Relaxed point defects in PbAs2O6 (P-31m)

Each is one defect in a periodic cell, named by the atoms that it adds and removes. Nearby atoms may have rearranged, and its site needn't be the most stable one. Unless it was free, the lattice is the bulk crystal's, which may come from another functional.

One O vacancy (As16O47Pb8, charge +2), loosely relaxed in r2SCAN:
71
Lattice="-4.8893 -8.4685 0 -9.7786 0 0 0 0 -11.0556" pbc="T T T"
O -13.191 -6.014 -9.403
O -8.246 -5.866 -9.368
O -5.44 -4.266 -9.359
O -10.328 -4.197 -9.358
O -3.356 -2.597 -9.367
O -8.303 -2.441 -9.403
O -5.833 -6.89 -9.318
O -10.748 -6.766 -9.322
O -5.854 -1.697 -9.312
O -0.936 -1.569 -9.312
O -3.041 0 -9.318
As -7.341 -7.073 -8.29
As -4.935 -5.677 -8.306
As -9.699 -5.591 -8.33
As -4.805 -2.878 -8.326
As -9.82 -2.788 -8.304
As -2.45 -1.395 -8.288
As -12.169 -6.812 -8.198
As -7.281 -1.656 -8.191
O -6.92 -0.001 -7.656
O -8.844 -6.81 -7.27
O -6.396 -5.866 -7.256
O -4.238 -4.287 -7.328
O -9.126 -4.185 -7.331
O -1.506 -2.604 -7.255
O -3.948 -1.665 -7.264
O -6.797 -8.467 -7.23
O -13.698 -6.815 -7.24
O -11.214 -5.774 -7.183
O -6.323 -2.699 -7.182
O -8.802 -1.664 -7.224
Pb -4.935 -8.467 -5.473
Pb -9.709 -8.466 -5.418
Pb -7.369 -4.307 -5.444
Pb -2.478 -4.161 -5.446
O -12.805 -8.467 -3.806
O -7.909 -8.467 -3.771
O -10.717 -6.858 -3.792
O -5.845 -6.835 -3.79
O -8.288 -5.878 -3.783
O -3.385 -5.854 -3.795
O -10.356 -4.24 -3.796
O -5.467 -4.226 -3.796
O -8.277 -2.607 -3.799
O -3.401 -2.584 -3.786
O -5.825 -1.603 -3.789
O -0.953 -1.627 -3.789
As -12.233 -7.062 -2.766
As -9.795 -5.653 -2.752
As -4.891 -5.635 -2.765
As -9.779 -2.832 -2.766
As -4.904 -2.814 -2.753
As -7.345 -1.405 -2.766
As -7.337 -7.045 -2.741
As -2.448 -1.421 -2.743
O -8.842 -6.851 -1.708
O -3.97 -6.845 -1.732
O -11.295 -5.869 -1.726
O -6.396 -5.857 -1.71
O -9.216 -4.241 -1.726
O -4.326 -4.226 -1.727
O -6.408 -2.603 -1.73
O -1.509 -2.613 -1.714
O -8.857 -1.627 -1.73
O -3.95 -1.621 -1.707
O -6.789 0 -1.716
O -1.862 0.001 -1.701
Pb -12.213 -4.236 -0.066
Pb -7.326 -4.23 -0.067
Pb -0.042 0.001 -0.141
Pb -4.851 -0.001 -0.035

One O vacancy (As16O47Pb8, charge +1, atomic moments summing to 0.8 μB), loosely relaxed in r2SCAN:
71
Lattice="-4.8893 -8.4685 0 -9.7786 0 0 0 0 -11.0556" pbc="T T T"
O -5.786 -1.689 -9.503
O -5.425 -4.294 -9.383
O -8.35 -2.703 -9.437
O -3.355 -2.634 -9.377
O -0.955 -1.641 -9.364
O -5.806 -6.898 -9.276
O -13.159 -6.02 -9.271
O -8.267 -5.9 -9.342
O -10.4 -4.286 -9.295
O -3.009 -0.012 -9.338
O -10.77 -6.835 -9.183
As -4.88 -2.823 -8.386
As -7.368 -1.476 -8.438
As -7.332 -7.093 -8.28
As -9.706 -5.631 -8.269
As -4.938 -5.65 -8.258
As -9.812 -2.841 -8.326
As -2.446 -1.433 -8.317
As -12.173 -6.824 -8.017
O -6.413 -2.573 -7.378
O -11.78 -8.393 -7.349
O -9.138 -4.219 -7.291
O -4.344 -4.208 -7.295
O -1.526 -2.636 -7.278
O -8.872 -1.65 -7.331
O -3.975 -1.625 -7.322
O -1.883 -0.03 -7.25
O -8.828 -6.856 -7.234
O -6.43 -5.859 -7.244
O -3.957 -6.735 -7.102
O -11.193 -5.746 -7.076
Pb -7.318 -4.185 -5.533
Pb -2.515 -4.126 -5.458
Pb -9.775 -0.065 -5.528
Pb -4.86 -0.021 -5.491
O -12.789 -8.463 -3.799
O -7.9 -8.463 -3.768
O -10.695 -6.862 -3.807
O -5.808 -6.845 -3.821
O -13.135 -5.847 -3.795
O -8.257 -5.843 -3.834
O -10.36 -4.229 -3.811
O -5.438 -4.22 -3.804
O -8.285 -2.59 -3.799
O -3.399 -2.569 -3.764
O -5.825 -1.611 -3.779
O -0.956 -1.623 -3.773
As -12.205 -7.059 -2.768
As -7.313 -7.029 -2.787
As -9.765 -5.645 -2.789
As -4.871 -5.638 -2.782
As -9.786 -2.828 -2.762
As -7.341 -1.403 -2.758
As -4.9 -2.814 -2.737
As -2.448 -1.407 -2.721
O -6.737 -8.454 -1.704
O -13.723 -6.842 -1.735
O -8.807 -6.825 -1.749
O -11.261 -5.869 -1.739
O -6.371 -5.858 -1.746
O -9.203 -4.234 -1.747
O -4.314 -4.229 -1.725
O -6.414 -2.615 -1.725
O -1.512 -2.617 -1.699
O -8.856 -1.621 -1.722
O -3.954 -1.61 -1.683
O -6.774 -0.002 -1.71
Pb -0.029 -0.012 -0.127
Pb -9.734 -8.427 -0.007
Pb -12.223 -4.265 -0.03
Pb -7.319 -4.267 -0.029

One As vacancy (As15O48Pb8, charge -5), relaxed in r2SCAN:
71
Lattice="-4.8893 -8.4685 0 -9.7786 0 0 0 0 -11.0556" pbc="T T T"
Pb -9.773 -8.461 -10.893
Pb -7.147 -4.301 -10.853
Pb -4.922 -8.267 -10.842
Pb -2.607 -4.37 -10.843
O -5.364 -4.055 -9.553
O -6.016 -6.846 -9.529
O -13.054 -6.007 -9.502
O -10.653 -6.884 -9.306
O -8.266 -5.795 -9.275
O -10.359 -4.23 -9.323
O -8.268 -2.612 -9.331
O -3.329 -2.623 -9.295
O -10.701 -1.61 -9.325
O -5.815 -1.542 -9.313
O -7.954 -0.022 -9.266
O -3.079 -0.024 -9.308
As -12.346 -6.974 -8.276
As -7.193 -6.981 -8.289
As -9.769 -5.677 -8.29
As -4.888 -2.973 -8.309
As -9.774 -2.82 -8.293
As -7.303 -1.391 -8.291
As -2.472 -1.395 -8.296
O -8.89 -6.89 -7.275
O -11.26 -5.802 -7.29
O -9.181 -4.227 -7.263
O -11.29 -2.632 -7.267
O -6.447 -2.641 -7.315
O -8.847 -1.615 -7.256
O -3.957 -1.555 -7.279
O -6.686 -0.03 -7.271
O -1.82 -0.039 -7.307
O -4.406 -4.068 -7.081
O -13.515 -6.841 -7.026
O -6.486 -6.038 -7.042
Pb -4.856 -8.261 -5.733
Pb -7.169 -4.366 -5.742
Pb -2.649 -4.316 -5.744
Pb -4.878 -0.002 -5.691
O -12.795 -8.463 -3.8
O -10.712 -6.843 -3.799
O -5.829 -6.833 -3.796
O -8.266 -5.863 -3.804
O -3.388 -5.867 -3.794
O -10.361 -4.236 -3.801
O -5.447 -4.236 -3.799
O -8.27 -2.618 -3.802
O -3.391 -2.605 -3.806
O -5.833 -1.62 -3.801
O -0.933 -1.615 -3.798
O -3.013 -0.004 -3.797
As -12.21 -7.066 -2.762
As -7.344 -7.063 -2.763
As -9.78 -5.623 -2.766
As -4.888 -5.645 -2.762
As -9.78 -2.825 -2.766
As -4.889 -2.807 -2.766
As -7.358 -1.426 -2.765
As -2.425 -1.423 -2.763
O -6.766 -8.462 -1.724
O -8.845 -6.841 -1.73
O -3.947 -6.834 -1.727
O -11.286 -5.869 -1.723
O -6.389 -5.865 -1.729
O -9.2 -4.235 -1.731
O -4.328 -4.234 -1.732
O -6.391 -2.614 -1.728
O -1.514 -2.62 -1.73
O -8.846 -1.621 -1.728
O -3.947 -1.622 -1.729
O -6.764 -0.009 -1.729

One As vacancy (As15O48Pb8, charge -4, atomic moments summing to 0.9 μB), loosely relaxed in r2SCAN:
71
Lattice="-4.8893 -8.4685 0 -9.7786 0 0 0 0 -11.0556" pbc="T T T"
Pb -9.778 -8.466 -10.916
Pb -4.909 -8.293 -10.856
Pb -7.154 -4.279 -10.857
Pb -2.611 -4.36 -10.845
O -5.967 -6.846 -9.481
O -13.075 -5.997 -9.48
O -5.375 -4.062 -9.532
O -10.668 -6.878 -9.308
O -8.266 -5.809 -9.295
O -10.356 -4.233 -9.323
O -8.27 -2.611 -9.328
O -3.335 -2.611 -9.308
O -10.701 -1.611 -9.325
O -5.816 -1.551 -9.307
O -7.947 -0.024 -9.286
O -3.053 -0.01 -9.319
As -12.331 -6.987 -8.277
As -7.218 -6.999 -8.292
As -9.767 -5.674 -8.292
As -4.89 -2.952 -8.305
As -9.777 -2.823 -8.292
As -7.31 -1.392 -8.29
As -2.466 -1.397 -8.294
O -8.864 -6.879 -7.268
O -11.255 -5.815 -7.278
O -9.179 -4.23 -7.263
O -11.291 -2.63 -7.266
O -6.446 -2.626 -7.292
O -8.848 -1.618 -7.256
O -3.959 -1.561 -7.282
O -6.704 -0.018 -7.269
O -1.83 -0.034 -7.289
O -6.456 -6.002 -7.092
O -4.408 -4.075 -7.089
O -13.54 -6.842 -7.05
Pb -4.848 -8.286 -5.725
Pb -7.174 -4.342 -5.732
Pb -2.648 -4.314 -5.745
Pb -4.88 -0.006 -5.668
O -12.794 -8.464 -3.801
O -10.714 -6.845 -3.801
O -5.83 -6.838 -3.799
O -8.267 -5.862 -3.806
O -3.389 -5.867 -3.795
O -10.364 -4.237 -3.803
O -5.452 -4.237 -3.802
O -8.267 -2.622 -3.799
O -3.39 -2.609 -3.806
O -5.83 -1.621 -3.804
O -0.933 -1.615 -3.797
O -3.014 -0.005 -3.798
As -12.211 -7.064 -2.761
As -7.345 -7.063 -2.764
As -9.782 -5.626 -2.767
As -4.89 -5.648 -2.763
As -9.785 -2.828 -2.766
As -4.888 -2.81 -2.767
As -7.351 -1.423 -2.766
As -2.428 -1.425 -2.763
O -6.765 -8.464 -1.723
O -8.846 -6.843 -1.731
O -3.95 -6.84 -1.724
O -11.288 -5.866 -1.722
O -6.391 -5.866 -1.727
O -9.199 -4.236 -1.733
O -4.328 -4.236 -1.732
O -6.391 -2.614 -1.729
O -1.516 -2.623 -1.727
O -8.847 -1.617 -1.733
O -3.95 -1.623 -1.728
O -6.762 -0.007 -1.727

One interstitial O atom (As16O49Pb8, charge -2), loosely relaxed in r2SCAN:
73
Lattice="-4.8893 -8.4685 0 -9.7786 0 0 0 0 -11.0556" pbc="T T T"
Pb -14.181 -8.203 -11.053
Pb -10.246 -8.207 -11.054
Pb -12.219 -4.81 -11.052
Pb -7.327 -4.242 -11.054
O -7.9 -8.444 -9.311
O -3.402 -2.628 -9.318
O -10.682 -1.641 -9.307
O -5.751 -6.82 -9.235
O -8.255 -5.851 -9.243
O -10.357 -4.318 -9.237
O -5.471 -4.238 -9.245
O -8.265 -2.628 -9.243
O -5.887 -1.581 -9.238
O -10.671 -6.936 -9.018
O -13.105 -5.789 -9.018
O -8.01 -0.003 -9.006
As -7.299 -7.083 -8.268
As -9.806 -2.847 -8.265
As -4.88 -2.794 -8.273
As -2.44 -1.418 -8.345
As -9.746 -5.668 -8.138
As -4.886 -5.621 -8.134
As -7.358 -1.436 -8.133
As -12.221 -7.067 -8.028
O -1.534 -2.624 -7.255
O -3.937 -1.603 -7.259
O -1.852 -0.03 -7.255
O -6.395 -5.879 -7.168
O -9.212 -4.233 -7.171
O -6.374 -2.618 -7.176
O -8.755 -6.833 -7.143
O -4.368 -4.18 -7.146
O -8.855 -1.724 -7.132
O -3.956 -6.798 -7.018
O -11.233 -5.883 -7.027
O -6.79 -0.042 -7.025
Pb -7.327 -4.237 -5.527
Pb -2.439 -4.169 -5.527
Pb -4.812 -0.047 -5.524
Pb -0.06 -0.045 -5.526
O -10.697 -6.796 -4.032
O -3.419 -5.882 -4.024
O -7.862 -0.041 -4.026
O -5.9 -6.831 -3.909
O -8.253 -5.876 -3.88
O -10.282 -4.177 -3.91
O -5.439 -4.233 -3.881
O -8.281 -2.612 -3.879
O -5.795 -1.718 -3.916
O -3.34 -2.621 -3.797
O -0.935 -1.599 -3.79
O -3.023 -0.03 -3.792
As -12.211 -7.066 -3.02
As -4.906 -5.671 -2.915
As -9.767 -5.619 -2.92
As -7.296 -1.435 -2.919
As -7.351 -7.084 -2.781
As -9.773 -2.795 -2.779
As -4.844 -2.847 -2.786
As -2.433 -1.42 -2.704
O -13.762 -6.939 -2.032
O -11.326 -5.788 -2.036
O -6.643 -0.003 -2.045
O -8.904 -6.822 -1.818
O -6.395 -5.854 -1.805
O -4.296 -4.32 -1.818
O -9.18 -4.238 -1.808
O -6.39 -2.635 -1.813
O -8.763 -1.586 -1.811
O -6.752 -8.446 -1.737
O -11.251 -2.636 -1.733
O -3.967 -1.647 -1.74
O -12.208 -7.081 0

One interstitial O atom (As16O49Pb8, charge -1, atomic moments summing to 0.9 μB), loosely relaxed in r2SCAN:
73
Lattice="-4.8893 -8.4685 0 -9.7786 0 0 0 0 -11.0556" pbc="T T T"
Pb -14.38 -8.317 -11.052
O -12.195 -7.061 -11.053
Pb -12.213 -4.561 -11.053
Pb -7.329 -4.241 -11.054
O -7.905 -8.456 -9.331
O -5.771 -6.834 -9.267
O -8.265 -5.859 -9.275
O -10.353 -4.297 -9.265
O -5.459 -4.247 -9.279
O -8.261 -2.618 -9.278
O -3.392 -2.632 -9.334
O -10.685 -1.634 -9.33
O -5.862 -1.597 -9.266
O -12.856 -8.464 -9.095
O -10.689 -6.921 -9.096
O -13.107 -5.821 -9.102
As -7.315 -7.081 -8.283
As -9.79 -2.835 -8.283
As -4.877 -2.814 -8.285
As -2.438 -1.42 -8.345
As -9.755 -5.666 -8.181
As -4.881 -5.635 -8.185
As -7.345 -1.431 -8.18
As -12.215 -7.067 -8.073
O -1.519 -2.619 -7.272
O -3.934 -1.621 -7.272
O -1.859 -0.026 -7.27
O -8.78 -6.84 -7.178
O -6.395 -5.879 -7.208
O -9.203 -4.233 -7.209
O -4.349 -4.204 -7.183
O -6.378 -2.625 -7.208
O -8.846 -1.693 -7.174
O -3.957 -6.819 -7.077
O -11.242 -5.876 -7.075
O -6.78 -0.038 -7.075
Pb -7.328 -4.241 -5.526
Pb -2.439 -4.168 -5.528
Pb -4.816 -0.046 -5.525
Pb -0.057 -0.044 -5.525
O -10.698 -6.814 -3.979
O -3.412 -5.871 -3.975
O -7.875 -0.034 -3.97
O -5.875 -6.834 -3.872
O -10.3 -4.2 -3.876
O -5.805 -1.682 -3.872
O -8.254 -5.873 -3.845
O -5.45 -4.229 -3.842
O -8.276 -2.616 -3.845
O -3.358 -2.612 -3.781
O -0.939 -1.613 -3.779
O -3.015 -0.023 -3.779
As -12.215 -7.062 -2.977
As -4.899 -5.663 -2.868
As -9.771 -5.633 -2.874
As -7.309 -1.428 -2.867
As -7.338 -7.078 -2.767
As -9.777 -2.812 -2.769
As -4.863 -2.832 -2.768
As -2.436 -1.418 -2.705
O -11.578 -8.459 -1.952
O -11.324 -5.813 -1.957
O -13.742 -6.916 -1.95
O -8.887 -6.835 -1.788
O -6.386 -5.861 -1.772
O -4.3 -4.293 -1.786
O -9.194 -4.246 -1.778
O -6.395 -2.62 -1.773
O -8.79 -1.6 -1.782
O -6.747 -8.454 -1.719
O -11.263 -2.636 -1.721
O -3.963 -1.638 -1.718
Pb -10.039 -8.32 0.001

One interstitial Pb atom (As16O48Pb9, charge +4), loosely relaxed in r2SCAN:
73
Lattice="-4.8893 -8.4685 0 -9.7786 0 0 0 0 -11.0556" pbc="T T T"
Pb -7.324 -4.242 -11.053
Pb -4.522 -0.207 -11.049
O -3.431 -2.528 -9.377
O -10.753 -1.739 -9.381
O -2.88 -0.013 -9.39
O -10.735 -6.932 -9.263
O -5.754 -6.847 -9.307
O -8.249 -5.894 -9.346
O -10.344 -4.3 -9.316
O -5.433 -4.234 -9.33
O -8.273 -2.617 -9.33
O -5.849 -1.596 -9.295
O -12.828 -8.431 -9.216
O -13.072 -5.86 -9.238
As -7.285 -7.057 -8.303
As -9.723 -5.674 -8.281
As -4.889 -5.615 -8.262
As -9.761 -2.881 -8.294
As -4.907 -2.817 -8.289
As -2.432 -1.427 -8.272
As -7.342 -1.469 -8.248
As -12.207 -7.076 -8.048
O -8.817 -6.92 -7.298
O -6.388 -5.857 -7.251
O -9.173 -4.267 -7.257
O -4.274 -4.21 -7.271
O -11.288 -2.652 -7.288
O -8.872 -1.645 -7.264
O -3.94 -1.617 -7.271
O -1.835 -0.021 -7.285
O -3.948 -6.787 -7.152
O -11.2 -5.899 -7.164
O -6.393 -2.644 -7.234
O -6.798 -0.063 -7.144
Pb -7.341 -4.256 -5.526
Pb -2.427 -4.193 -5.523
Pb -4.835 -0.028 -5.529
Pb -0.03 -0.029 -5.527
O -10.696 -6.773 -3.887
O -3.439 -5.88 -3.909
O -7.839 -0.048 -3.899
O -5.849 -6.877 -3.792
O -8.27 -5.829 -3.792
O -10.386 -4.198 -3.753
O -5.468 -4.234 -3.817
O -8.249 -2.629 -3.798
O -3.356 -2.623 -3.78
O -10.699 -1.599 -3.77
O -5.767 -1.613 -3.778
O -3.037 -0.001 -3.766
As -12.218 -7.057 -3
As -7.361 -7.031 -2.758
As -9.763 -5.606 -2.768
As -4.928 -5.646 -2.803
As -4.877 -2.862 -2.761
As -9.741 -2.802 -2.75
As -7.292 -1.448 -2.791
As -2.438 -1.413 -2.782
O -11.597 -8.414 -1.813
O -13.706 -6.92 -1.836
O -11.36 -5.855 -1.789
O -4.29 -4.288 -1.758
O -6.863 -8.462 -1.678
O -8.882 -6.831 -1.734
O -6.388 -5.876 -1.722
O -9.22 -4.218 -1.702
O -6.367 -2.609 -1.721
O -11.215 -2.505 -1.663
O -3.888 -1.726 -1.672
O -8.791 -1.583 -1.745
Pb -12.271 -7.095 0.001
Pb -2.418 -3.83 -0.001
Pb -0.377 -0.234 0.001

One interstitial Pb atom (As16O48Pb9, charge +2), loosely relaxed in r2SCAN:
73
Lattice="-4.8893 -8.4685 0 -9.7786 0 0 0 0 -11.0556" pbc="T T T"
O -7.769 -8.458 -9.403
O -3.46 -2.508 -9.402
O -10.766 -1.749 -9.4
O -5.742 -6.816 -9.3
O -8.264 -5.888 -9.328
O -10.363 -4.322 -9.297
O -5.444 -4.217 -9.326
O -8.296 -2.603 -9.328
O -5.889 -1.564 -9.3
O -12.904 -8.419 -9.13
O -10.712 -6.963 -9.138
O -13.059 -5.789 -9.132
As -7.271 -7.038 -8.297
As -9.784 -2.891 -8.294
As -4.939 -2.783 -8.297
As -2.442 -1.416 -8.297
As -9.739 -5.697 -8.233
As -4.869 -5.591 -8.232
As -7.391 -1.423 -8.231
As -12.221 -7.058 -8.003
O -1.54 -2.647 -7.306
O -3.955 -1.584 -7.306
O -1.825 -0.02 -7.308
O -8.766 -6.886 -7.245
O -6.382 -5.841 -7.244
O -9.188 -4.263 -7.246
O -4.328 -4.156 -7.242
O -6.421 -2.613 -7.245
O -8.901 -1.68 -7.237
O -3.961 -6.755 -7.086
O -11.196 -5.901 -7.084
O -6.835 -0.056 -7.088
Pb -7.329 -4.233 -5.531
Pb -2.446 -4.196 -5.533
Pb -4.853 -0.024 -5.531
Pb -0.035 -0.023 -5.531
O -10.707 -6.749 -3.977
O -3.465 -5.897 -3.973
O -7.83 -0.056 -3.974
O -5.905 -6.874 -3.824
O -8.285 -5.83 -3.816
O -5.472 -4.258 -3.815
O -10.346 -4.152 -3.817
O -8.248 -2.611 -3.815
O -3.347 -2.637 -3.756
O -5.762 -1.674 -3.822
O -0.928 -1.574 -3.752
O -3.061 -0.014 -3.755
As -12.222 -7.059 -3.058
As -7.395 -7.031 -2.767
As -4.929 -5.694 -2.829
As -9.802 -5.588 -2.829
As -4.878 -2.888 -2.765
As -9.729 -2.783 -2.763
As -7.273 -1.425 -2.828
As -2.446 -1.41 -2.763
O -11.541 -8.42 -1.929
O -13.742 -6.97 -1.932
O -11.385 -5.797 -1.924
O -8.923 -6.816 -1.765
O -4.299 -4.321 -1.764
O -8.772 -1.57 -1.76
O -6.897 -8.452 -1.66
O -6.402 -5.886 -1.733
O -9.229 -4.216 -1.732
O -6.372 -2.61 -1.735
O -11.208 -2.502 -1.656
O -3.9 -1.746 -1.659
Pb -12.235 -7.068 -0.004
Pb -7.334 -4.236 -0.001
Pb -2.439 -3.849 -0.001
Pb -4.551 -0.19 -0.006
Pb -0.34 -0.199 -0.002

One interstitial Pb atom (As16O48Pb9, charge +3, atomic moments summing to 0.9 μB), loosely relaxed in r2SCAN:
73
Lattice="-4.8893 -8.4685 0 -9.7786 0 0 0 0 -11.0556" pbc="T T T"
O -7.771 -8.465 -9.396
O -3.451 -2.514 -9.389
O -10.764 -1.745 -9.39
O -5.749 -6.826 -9.301
O -8.26 -5.888 -9.335
O -10.359 -4.311 -9.301
O -5.443 -4.221 -9.326
O -8.289 -2.608 -9.327
O -5.876 -1.575 -9.293
O -12.875 -8.422 -9.162
O -10.725 -6.947 -9.186
O -13.068 -5.815 -9.172
As -7.279 -7.042 -8.299
As -9.736 -5.686 -8.252
As -9.776 -2.885 -8.291
As -4.929 -2.795 -8.292
As -2.441 -1.418 -8.286
As -4.88 -5.597 -8.242
As -7.376 -1.438 -8.237
As -12.219 -7.063 -8.022
O -8.791 -6.901 -7.266
O -1.531 -2.647 -7.296
O -3.953 -1.591 -7.29
O -1.83 -0.018 -7.298
O -6.389 -5.844 -7.246
O -9.185 -4.263 -7.249
O -4.31 -4.175 -7.25
O -6.412 -2.621 -7.239
O -8.895 -1.66 -7.246
O -3.958 -6.765 -7.11
O -11.201 -5.899 -7.115
O -6.824 -0.055 -7.106
Pb -7.339 -4.24 -5.53
Pb -2.441 -4.195 -5.53
Pb -4.852 -0.018 -5.53
Pb -0.033 -0.021 -5.53
O -3.459 -5.888 -3.956
O -7.836 -0.051 -3.954
O -10.707 -6.755 -3.947
O -5.886 -6.875 -3.816
O -8.284 -5.826 -3.812
O -10.37 -4.166 -3.793
O -5.473 -4.245 -3.822
O -8.253 -2.617 -3.816
O -3.352 -2.63 -3.768
O -5.767 -1.648 -3.811
O -0.929 -1.578 -3.762
O -3.059 -0.006 -3.765
As -12.225 -7.057 -3.042
As -7.386 -7.027 -2.77
As -4.931 -5.672 -2.825
As -9.791 -5.592 -2.808
As -4.881 -2.875 -2.767
As -9.736 -2.785 -2.762
As -7.286 -1.433 -2.82
As -2.447 -1.407 -2.773
O -11.569 -8.415 -1.892
O -13.731 -6.946 -1.901
O -11.378 -5.821 -1.876
O -8.911 -6.819 -1.759
O -4.298 -4.306 -1.768
O -8.783 -1.569 -1.76
O -6.889 -8.451 -1.672
O -6.401 -5.877 -1.737
O -9.229 -4.213 -1.725
O -6.375 -2.608 -1.735
O -11.213 -2.498 -1.663
O -3.901 -1.735 -1.668
Pb -12.264 -7.081 -0.004
Pb -7.337 -4.238 -0.003
Pb -2.431 -3.834 -0.001
Pb -4.537 -0.191 -0.005
Pb -0.367 -0.214 -0.002

One interstitial Pb atom (As16O48Pb9, charge +1, atomic moments summing to 0.6 μB), loosely relaxed in r2SCAN:
73
Lattice="-4.8893 -8.4685 0 -9.7786 0 0 0 0 -11.0556" pbc="T T T"
O -0.992 -1.685 -9.359
O -7.825 -8.434 -9.333
O -8.257 -5.852 -9.284
O -10.378 -4.294 -9.277
O -5.457 -4.22 -9.27
O -8.307 -2.574 -9.33
O -3.463 -2.54 -9.318
O -5.889 -1.566 -9.272
O -5.747 -6.822 -9.249
O -12.914 -8.379 -9.099
O -10.697 -6.935 -9.07
O -13.06 -5.754 -9.03
As -7.288 -7.031 -8.257
As -9.799 -2.855 -8.291
As -2.463 -1.399 -8.266
As -9.743 -5.661 -8.192
As -4.873 -5.595 -8.171
As -4.949 -2.782 -8.247
As -7.4 -1.394 -8.225
As -12.227 -7.033 -7.962
O -1.541 -2.624 -7.28
O -3.971 -1.58 -7.251
O -1.858 -0.011 -7.251
O -8.767 -6.837 -7.191
O -6.388 -5.848 -7.196
O -9.196 -4.22 -7.228
O -4.378 -4.151 -7.164
O -6.448 -2.594 -7.226
O -8.906 -1.656 -7.232
O -6.83 -0.045 -7.069
O -3.961 -6.755 -7.016
O -11.193 -5.886 -7.027
Pb -7.328 -4.233 -5.53
Pb -2.44 -4.19 -5.532
Pb -4.85 -0.022 -5.529
Pb -0.05 -0.032 -5.53
O -10.693 -6.757 -4.026
O -3.451 -5.898 -3.996
O -7.828 -0.058 -4.047
O -10.309 -4.179 -3.862
O -8.263 -2.615 -3.864
O -5.787 -1.722 -3.9
O -5.889 -6.887 -3.834
O -8.254 -5.854 -3.831
O -5.47 -4.293 -3.839
O -3.355 -2.651 -3.816
O -0.94 -1.609 -3.806
O -3.045 -0.025 -3.782
As -12.206 -7.078 -3.097
As -9.775 -5.611 -2.863
As -7.285 -1.431 -2.891
As -7.372 -7.061 -2.772
As -4.905 -5.716 -2.84
As -4.884 -2.9 -2.818
As -9.736 -2.8 -2.799
As -2.447 -1.438 -2.797
O -11.519 -8.443 -2.028
O -13.714 -7.003 -1.969
O -11.357 -5.802 -1.985
O -8.905 -6.844 -1.781
O -4.299 -4.321 -1.793
O -9.199 -4.229 -1.771
O -6.385 -2.625 -1.794
O -8.784 -1.57 -1.81
O -6.379 -5.912 -1.734
O -11.223 -2.564 -1.725
O -3.933 -1.736 -1.747
O -1.956 -0.02 -1.704
Pb -12.071 -6.99 -0.002
Pb -7.33 -4.235 -0.002
Pb -2.521 -3.905 -0.004
Pb -4.629 -0.23 -0.002
Pb -0.284 -0.155 -0.003

One interstitial As atom (As17O48Pb8, charge +5), loosely relaxed in r2SCAN:
73
Lattice="-4.8893 -8.4685 0 -9.7786 0 0 0 0 -11.0556" pbc="T T T"
O -5.851 -6.826 -9.374
O -3.401 -5.871 -9.367
O -10.352 -4.235 -9.368
O -5.459 -4.23 -9.371
O -8.296 -2.591 -9.366
O -0.96 -1.634 -9.369
O -8.211 -8.466 -9.288
O -10.583 -7.096 -9.283
O -5.691 -1.369 -9.284
O -12.844 -8.467 -9.212
O -8.269 -5.824 -9.216
O -3.378 -2.638 -9.22
As -9.792 -8.467 -8.306
As -12.332 -7.002 -8.296
As -7.253 -7 -8.303
As -4.904 -5.643 -8.3
As -9.795 -5.537 -8.3
As -4.903 -2.927 -8.305
As -9.795 -2.822 -8.297
As -7.444 -1.464 -8.296
As -2.366 -1.463 -8.302
O -6.742 -8.466 -7.388
O -11.318 -5.829 -7.381
O -6.427 -2.64 -7.385
O -11.372 -8.467 -7.319
O -9.003 -7.098 -7.321
O -4.111 -1.366 -7.322
O -3.958 -6.831 -7.228
O -6.403 -5.873 -7.231
O -9.24 -4.236 -7.229
O -4.348 -4.228 -7.234
O -1.519 -2.594 -7.23
O -8.844 -1.64 -7.225
Pb -4.939 -8.467 -5.383
Pb -2.456 -4.25 -5.383
Pb -7.341 -4.214 -5.384
Pb -4.904 -0.003 -5.083
O -12.806 -8.467 -3.826
O -7.887 -8.466 -3.788
O -10.758 -6.81 -3.801
O -5.842 -6.833 -3.81
O -8.298 -5.869 -3.826
O -3.409 -5.847 -3.808
O -10.373 -4.225 -3.807
O -5.482 -4.237 -3.804
O -8.301 -2.612 -3.812
O -3.413 -2.588 -3.826
O -5.866 -1.65 -3.789
O -0.951 -1.625 -3.804
As -12.273 -7.039 -2.78
As -7.324 -7.039 -2.772
As -9.799 -5.615 -2.779
As -4.91 -5.643 -2.772
As -9.798 -2.822 -2.773
As -4.907 -2.85 -2.772
As -7.386 -1.427 -2.777
As -2.437 -1.424 -2.77
O -11.713 -8.468 -1.763
O -8.844 -6.817 -1.762
O -3.952 -1.653 -1.751
O -6.793 -8.467 -1.723
O -3.979 -6.841 -1.743
O -11.295 -5.877 -1.726
O -6.41 -5.853 -1.737
O -9.226 -4.229 -1.744
O -4.336 -4.239 -1.74
O -6.41 -2.596 -1.726
O -1.522 -2.617 -1.74
O -8.867 -1.631 -1.737
Pb -9.809 -8.463 -0.468
Pb -14.661 -8.466 -0.161
Pb -7.366 -4.249 -0.161
Pb -2.473 -4.216 -0.163
